Relaxed crystal structures

FeCo2Pt3 (Cmmm), relaxed in r2SCAN:
{"group": "Cmmm", "cell": {"a": 11.587, "b": 3.771, "c": 3.734}, "sites": [["Fe", "2a", 0, 0, 0], ["Co", "4g", 0.3319, 0, 0], ["Pt", "2c", 0.5, 0, 0.5], ["Pt", "4h", 0.1668, 0, 0.5]]}

FeCo2Pd3 (Cmmm), relaxed in r2SCAN:
{"group": "Cmmm", "cell": {"a": 11.636, "b": 3.689, "c": 3.74}, "sites": [["Fe", "2a", 0, 0, 0], ["Co", "4g", 0.3322, 0, 0], ["Pd", "2c", 0.5, 0, 0.5], ["Pd", "4h", 0.1666, 0, 0.5]]}

FeCo2Pd3 (P-3m1), relaxed in r2SCAN:
{"group": "P-3m1", "cell": {"a": 5.323, "c": 6.514}, "sites": [["Co", "1a", 0, 0, 0], ["Co", "3e", 0.5, 0, 0], ["Fe", "2d", "1/3", "2/3", 0.3106], ["Pd", "6i", 0.8325, 0.1675, 0.3254]]}

FeCo2Pd2 (I4/mmm), relaxed in r2SCAN:
{"group": "I4/mmm", "cell": {"a": 2.664, "c": 18.132}, "sites": [["Fe", "2a", 0, 0, 0], ["Co", "4e", 0, 0, 0.2074], ["Pd", "4e", 0, 0, 0.3959]]}

FeCo2Pd2Pt (Amm2), relaxed in r2SCAN:
{"group": "Amm2", "cell": {"a": 3.72, "b": 3.734, "c": 11.616}, "sites": [["Fe", "2a", 0, 0, 0], ["Co", "2a", 0, 0, 0.3323], ["Co", "2a", 0, 0, 0.6686], ["Pd", "2b", 0.5, 0, 0.5013], ["Pd", "2b", 0.5, 0, 0.1662], ["Pt", "2b", 0.5, 0, 0.8337]]}

FeCo2Rh3 (Cmmm), relaxed in r2SCAN:
{"group": "Cmmm", "cell": {"a": 12.581, "b": 4.202, "c": 2.977}, "sites": [["Fe", "2a", 0, 0, 0], ["Co", "4g", 0.3334, 0, 0], ["Rh", "2c", 0.5, 0, 0.5], ["Rh", "4h", 0.1662, 0, 0.5]]}

FeCo2RhPd2 (Amm2), relaxed in r2SCAN:
{"group": "Amm2", "cell": {"a": 3.622, "b": 3.795, "c": 11.565}, "sites": [["Fe", "2a", 0, 0, 0], ["Co", "2a", 0, 0, 0.338], ["Co", "2a", 0, 0, 0.6789], ["Pd", "2b", 0.5, 0, 0.5077], ["Pd", "2b", 0.5, 0, 0.1715], ["Rh", "2b", 0.5, 0, 0.8379]]}

FeCo2Pd2Pt (Cmmm), relaxed in r2SCAN:
{"group": "Cmmm", "cell": {"a": 11.104, "b": 3.919, "c": 3.721}, "sites": [["Fe", "2a", 0, 0, 0], ["Co", "4g", 0.3372, 0, 0], ["Pt", "2c", 0.5, 0, 0.5], ["Pd", "4h", 0.1687, 0, 0.5]]}

FeCo2Pd2Pt (Amm2), relaxed in r2SCAN:
{"group": "Amm2", "cell": {"a": 4.336, "b": 7.925, "c": 4.679}, "sites": [["Fe", "2a", 0, 0, 0], ["Pd", "4d", 0, 0.3296, 0.0091], ["Pt", "2b", 0.5, 0, 0.3221], ["Co", "4e", 0.5, 0.3365, 0.3278]]}
